Relaxed surfaces of Ti8O13 (R-3)

Miller indices refer to the conventional cell with roughly a = 7.7 Å, c = 14.0 Å. A slab's termination, or an adsorbate's site, needn't be the most stable one. Unless it was free, the lattice is the bulk crystal's, which may come from another functional.

A (11-23) slab (39 O and 24 Ti atoms), relaxed in r2SCAN+rVV10:
63
Lattice="6.4324 0 0 -1.8153 12.525 0 0 0 23.1117" pbc="T T F"
O 3.504 9.001 7.42
O 1.008 10.202 7.708
O 4.735 11.463 7.69
Ti 3.044 10.794 7.942
O 2.059 12.46 7.902
O 1.709 1.242 8.039
O 5.389 2.66 8.141
Ti 0.055 11.815 8.152
O 2.757 3.655 8.322
Ti 3.606 1.791 8.467
O 3.964 6.239 8.479
Ti 0.884 2.897 8.699
Ti 4.662 4.397 8.773
O 0.251 4.858 8.878
Ti 3.754 8.079 8.908
Ti 2.149 5.513 8.954
O 1.782 7.564 9.252
O -0.935 8.639 9.468
Ti 0.866 9.397 9.486
O 2.897 10.096 9.642
O 0.103 11.273 9.885
O 3.609 1.542 10.295
Ti 2.934 3.493 10.489
O 0.935 2.851 10.555
O 4.746 4.197 10.716
O 2.09 5.306 10.866
Ti 0.035 4.737 11.037
O 3.588 7.98 11.107
O -0.185 6.568 11.246
Ti 1.724 7.246 11.299
Ti -0.927 8.364 11.444
O 0.986 9.121 11.556
Ti 2.9 9.878 11.668
Ti 0.249 10.997 11.813
O 2.157 11.674 11.866
O 4.818 10.263 12.005
Ti 3.753 0.981 12.075
O 1.698 0.412 12.246
O 5.474 1.52 12.396
Ti 0.854 2.224 12.623
O 2.853 2.866 12.556
O 0.18 4.176 12.817
O 1.869 6.969 13.227
O -0.924 8.146 13.469
Ti 1.107 8.845 13.626
O 2.908 9.603 13.644
O 0.191 10.678 13.86
Ti 1.639 0.204 14.158
O 3.537 0.86 14.234
Ti 4.651 10.163 14.204
Ti 5.559 1.321 14.339
Ti 2.904 2.82 14.413
Ti 0.183 3.926 14.644
O 4.441 12.003 14.632
O 1.031 2.062 14.789
O 4.832 3.057 14.97
Ti 1.918 6.427 14.96
O 2.079 4.475 15.072
O -0.086 5.782 15.21
Ti -1.071 7.448 15.169
O 3.67 6.779 15.422
O 0.965 8.041 15.403
O 4.902 9.241 15.692

A (11-23) slab with H2O added as an adsorbate (2 H, 40 O and 24 Ti atoms), relaxed in r2SCAN+rVV10 with the first 38 atoms held:
66
Lattice="6.4324 0 0 -1.8153 12.525 0 0 0 23.1117" pbc="T T F"
O 3.504 9.001 6.17
O 4.735 11.463 6.44
O 1.008 10.202 6.458
Ti 3.044 10.794 6.692
O 2.059 12.46 6.652
O 1.709 1.242 6.789
O 5.389 2.66 6.891
Ti 0.055 11.815 6.902
O 2.757 3.655 7.072
Ti 3.606 1.791 7.217
O 3.964 6.239 7.229
Ti 0.884 2.897 7.449
Ti 4.662 4.397 7.523
O 0.251 4.858 7.628
Ti 2.149 5.513 7.704
Ti 3.754 8.079 7.658
O 1.782 7.564 8.002
O -0.935 8.639 8.218
Ti 0.866 9.397 8.236
O 2.897 10.096 8.392
O 0.103 11.273 8.635
O 3.609 1.542 9.045
Ti 2.934 3.493 9.239
O 0.935 2.851 9.305
O 4.746 4.197 9.466
O 2.09 5.306 9.616
Ti 0.035 4.737 9.787
O 3.588 7.98 9.857
O -0.185 6.568 9.996
Ti 1.724 7.246 10.049
Ti -0.927 8.364 10.194
O 0.986 9.121 10.306
Ti 2.9 9.878 10.418
Ti 0.249 10.997 10.563
O 2.157 11.674 10.616
Ti 3.753 0.981 10.825
O 4.818 10.263 10.755
O 1.698 0.412 10.996
O 5.478 1.531 11.136
O 2.856 2.869 11.307
Ti 0.861 2.218 11.366
O 0.189 4.179 11.566
O 1.88 6.96 11.982
O -0.925 8.138 12.222
Ti 1.108 8.828 12.361
O 2.904 9.591 12.396
O 0.2 10.662 12.571
Ti 4.65 10.174 12.901
Ti 1.649 0.189 12.968
O 3.555 0.868 12.962
Ti 5.57 1.328 13.075
Ti 2.916 2.819 13.163
O 4.392 11.993 13.323
Ti 0.193 3.934 13.394
O 1.039 2.075 13.536
O 4.841 3.071 13.715
Ti 1.937 6.437 13.719
O 2.093 4.488 13.818
Ti -1.049 7.472 13.933
O -0.08 5.804 13.958
O 3.681 6.829 14.2
O 0.979 8.057 14.165
O 4.968 9.317 14.44
H 1.156 11.61 15.007
O 0.245 11.932 15.029
H -0.289 11.121 15.121
